Relaxed structures: Fm-3m Cu(110) on Fm-3m Rb2SnCl6(111)

10 cells of Cu(110) on 2 of Rb2SnCl6(111), with [001] along [10-1]; the film is strained by −0.7% and −2.7% in the plane and +1.4% along its normal. The learned potential PET-MAD placed the film on the substrate, for up to three pairs of terminations. DFT then relaxed up to 6 Å on each side of the interface, with the rest of the substrate held and the rest of the film rigid, and the same atoms of each slab alone.

The interface (Cl48Cu100Rb16Sn8), relaxed in r2SCAN+rVV10:
172
Lattice="7.087 0 0 0 12.2751 0 0 0 48" pbc="T T F"
Cl 1.737 1.01 6.611
Cl 5.344 1.005 6.616
Cl 3.543 4.129 6.609
Cl 1.801 7.142 6.616
Cl 5.28 7.147 6.611
Cl 7.086 10.267 6.609
Rb 0 4.092 6.778
Rb 3.543 10.229 6.778
Sn 0.002 0 7.99
Sn 3.545 6.137 7.99
Cl 7.084 1.983 9.44
Cl 1.827 5.145 9.438
Cl 5.261 5.146 9.44
Cl 3.541 8.121 9.44
Cl 1.717 11.283 9.44
Cl 5.37 11.283 9.438
Rb 3.544 2.048 9.51
Rb 0 8.186 9.51
Rb 0 0 12.383
Cl 3.543 0.051 12.419
Cl 1.816 3.043 12.419
Cl 5.271 3.043 12.419
Rb 3.543 6.138 12.383
Cl 0 6.189 12.419
Cl 1.728 9.181 12.419
Cl 5.359 9.181 12.419
Sn 3.543 2.046 13.829
Sn 0 8.183 13.829
Cl 1.816 1.048 15.24
Cl 5.271 1.048 15.24
Cl 3.543 4.041 15.24
Cl 1.728 7.186 15.24
Cl 5.359 7.186 15.24
Cl 0 10.178 15.24
Rb 0 4.092 15.276
Rb 3.543 10.229 15.276
Rb 3.543 2.046 18.169
Cl 0 2.097 18.205
Cl 1.728 5.089 18.205
Cl 5.359 5.089 18.205
Rb 0 8.183 18.169
Cl 3.543 8.234 18.205
Cl 1.816 11.227 18.205
Cl 5.271 11.227 18.205
Sn 0 4.092 19.616
Sn 3.543 10.229 19.616
Cl 1.728 3.094 21.026
Cl 5.359 3.094 21.026
Cl 0 6.086 21.026
Cl 1.816 9.232 21.026
Cl 5.271 9.232 21.026
Cl 3.543 12.224 21.026
Rb 0 0 21.063
Rb 3.543 6.138 21.063
Rb 3.533 10.104 23.78
Rb 0.008 4.268 23.87
Cl 1.955 0.845 23.988
Cl 5.522 1.285 23.991
Cl 6.928 10.346 24.014
Cl 3.389 4.126 24.213
Cl 5.294 7.128 24.366
Cl 1.794 7.292 24.469
Sn 0.08 0.129 25.492
Sn 3.524 6.061 25.866
Rb 3.624 1.654 26.601
Rb 6.986 8.709 26.758
Cl 0.9 2.371 27.94
Cl 4.18 8.304 28.137
Cl 5.199 11.544 28.097
Cl 4.891 4.002 28.208
Cl 1.091 6.207 28.199
Cl 1.697 11.055 28.153
Cu 1.282 0.175 30.007
Cu 4.802 10.003 29.95
Cu 4.825 0.198 30.107
Cu 1.271 2.621 30.099
Cu 4.827 2.656 30.098
Cu 1.272 5.068 30.136
Cu 1.264 7.525 30.099
Cu 4.806 7.549 30.137
Cu 1.281 9.984 30.108
Cu 4.807 5.111 30.154
Cu 3.058 1.407 31.313
Cu 6.591 1.401 31.336
Cu 6.597 8.781 31.311
Cu 3.055 11.233 31.344
Cu 6.585 11.22 31.331
Cu 3.024 3.856 31.372
Cu 6.602 3.861 31.386
Cu 3.048 6.316 31.386
Cu 6.566 6.325 31.377
Cu 3.03 8.778 31.352
Cu 1.272 0.181 32.542
Cu 4.817 9.999 32.533
Cu 4.817 0.182 32.59
Cu 1.278 2.626 32.587
Cu 4.818 2.631 32.586
Cu 1.269 5.096 32.609
Cu 4.813 5.086 32.615
Cu 1.27 7.553 32.591
Cu 4.82 7.553 32.603
Cu 1.268 10.006 32.592
Cu 3.038 1.406 33.886
Cu 6.593 1.408 33.888
Cu 3.048 3.861 33.903
Cu 6.586 3.861 33.905
Cu 3.04 6.323 33.909
Cu 6.594 6.323 33.906
Cu 3.051 8.779 33.889
Cu 6.58 8.78 33.888
Cu 3.043 11.231 33.879
Cu 6.585 11.231 33.877
Cu 1.271 0.18 35.146
Cu 4.816 0.183 35.15
Cu 4.816 10.007 35.146
Cu 1.272 2.636 35.154
Cu 4.814 2.63 35.157
Cu 1.274 5.088 35.163
Cu 4.817 5.098 35.163
Cu 4.816 7.549 35.159
Cu 1.271 7.557 35.158
Cu 1.272 10.003 35.15
Cu 3.044 1.411 36.448
Cu 6.587 1.411 36.448
Cu 3.044 3.866 36.448
Cu 6.587 3.866 36.448
Cu 3.044 6.321 36.448
Cu 6.587 6.321 36.448
Cu 3.044 8.776 36.448
Cu 6.587 8.776 36.448
Cu 3.044 11.231 36.448
Cu 6.587 11.231 36.448
Cu 1.272 0.183 37.702
Cu 4.815 0.183 37.702
Cu 1.272 2.638 37.702
Cu 4.815 2.638 37.702
Cu 1.272 5.093 37.702
Cu 4.815 5.093 37.702
Cu 1.272 7.548 37.702
Cu 4.815 7.548 37.702
Cu 1.272 10.003 37.702
Cu 4.815 10.003 37.702
Cu 3.043 1.413 38.956
Cu 6.587 1.413 38.956
Cu 3.043 3.867 38.956
Cu 6.587 3.867 38.956
Cu 3.043 6.323 38.956
Cu 6.587 6.323 38.956
Cu 3.043 8.778 38.956
Cu 6.587 8.778 38.956
Cu 3.043 11.233 38.956
Cu 6.587 11.233 38.956
Cu 1.27 0.181 40.257
Cu 4.814 0.181 40.257
Cu 1.27 2.636 40.257
Cu 4.814 2.636 40.257
Cu 1.27 5.091 40.257
Cu 4.814 5.091 40.257
Cu 1.27 7.547 40.257
Cu 4.814 7.547 40.257
Cu 1.27 10.002 40.257
Cu 4.814 10.002 40.257
Cu 3.041 1.408 41.422
Cu 6.585 1.408 41.422
Cu 3.041 3.863 41.422
Cu 6.585 3.863 41.422
Cu 3.041 6.318 41.422
Cu 6.585 6.318 41.422
Cu 3.041 8.773 41.422
Cu 6.585 8.773 41.422
Cu 3.041 11.228 41.422
Cu 6.585 11.228 41.422

The strained slab of Fm-3m Cu(110) alone (Cu100), relaxed in r2SCAN+rVV10:
100
Lattice="7.087 0 0 0 12.2751 0 0 0 25.6" pbc="T T F"
Cu 1.274 0.19 7.113
Cu 4.815 0.19 7.113
Cu 1.274 2.645 7.112
Cu 4.816 2.645 7.113
Cu 1.272 5.1 7.112
Cu 4.818 5.1 7.112
Cu 1.271 7.555 7.113
Cu 4.818 7.555 7.113
Cu 1.273 10.01 7.113
Cu 4.817 10.01 7.113
Cu 3.045 1.418 8.278
Cu 6.588 1.418 8.276
Cu 3.045 3.873 8.277
Cu 6.588 3.872 8.277
Cu 3.045 6.328 8.275
Cu 6.588 6.328 8.279
Cu 3.045 8.783 8.276
Cu 6.588 8.783 8.278
Cu 3.045 11.238 8.278
Cu 6.588 11.238 8.277
Cu 1.273 0.191 9.594
Cu 4.817 0.191 9.594
Cu 1.273 2.646 9.594
Cu 4.817 2.646 9.594
Cu 1.273 5.101 9.594
Cu 4.816 5.101 9.594
Cu 1.274 7.556 9.594
Cu 4.816 7.556 9.594
Cu 1.273 10.011 9.594
Cu 4.816 10.011 9.594
Cu 3.045 1.418 10.858
Cu 6.588 1.418 10.858
Cu 3.045 3.873 10.858
Cu 6.588 3.873 10.858
Cu 3.045 6.328 10.858
Cu 6.588 6.328 10.858
Cu 3.045 8.783 10.858
Cu 6.588 8.783 10.858
Cu 3.045 11.238 10.858
Cu 6.588 11.238 10.858
Cu 1.273 0.19 12.152
Cu 4.817 0.19 12.152
Cu 1.273 2.645 12.151
Cu 4.817 2.645 12.152
Cu 1.273 5.1 12.152
Cu 4.817 5.1 12.152
Cu 1.273 7.555 12.152
Cu 4.816 7.555 12.152
Cu 1.273 10.01 12.152
Cu 4.817 10.01 12.152
Cu 3.045 1.417 13.432
Cu 6.588 1.417 13.432
Cu 3.045 3.872 13.432
Cu 6.588 3.872 13.432
Cu 3.045 6.327 13.432
Cu 6.588 6.327 13.432
Cu 3.045 8.782 13.432
Cu 6.588 8.782 13.432
Cu 3.045 11.237 13.432
Cu 6.588 11.237 13.432
Cu 1.273 0.189 14.687
Cu 4.817 0.189 14.687
Cu 1.273 2.644 14.687
Cu 4.817 2.644 14.687
Cu 1.273 5.099 14.687
Cu 4.817 5.099 14.687
Cu 1.273 7.554 14.687
Cu 4.817 7.554 14.687
Cu 1.273 10.009 14.687
Cu 4.817 10.009 14.687
Cu 3.045 1.419 15.941
Cu 6.588 1.419 15.941
Cu 3.045 3.874 15.941
Cu 6.588 3.874 15.941
Cu 3.045 6.329 15.941
Cu 6.588 6.329 15.941
Cu 3.045 8.784 15.941
Cu 6.588 8.784 15.941
Cu 3.045 11.239 15.941
Cu 6.588 11.239 15.941
Cu 1.272 0.188 17.242
Cu 4.815 0.188 17.242
Cu 1.272 2.643 17.242
Cu 4.815 2.643 17.242
Cu 1.272 5.098 17.242
Cu 4.815 5.098 17.242
Cu 1.272 7.553 17.242
Cu 4.815 7.553 17.242
Cu 1.272 10.008 17.242
Cu 4.815 10.008 17.242
Cu 3.042 1.414 18.406
Cu 6.586 1.414 18.406
Cu 3.042 3.869 18.406
Cu 6.586 3.869 18.406
Cu 3.042 6.324 18.406
Cu 6.586 6.324 18.406
Cu 3.042 8.779 18.406
Cu 6.586 8.779 18.406
Cu 3.042 11.234 18.406
Cu 6.586 11.234 18.406
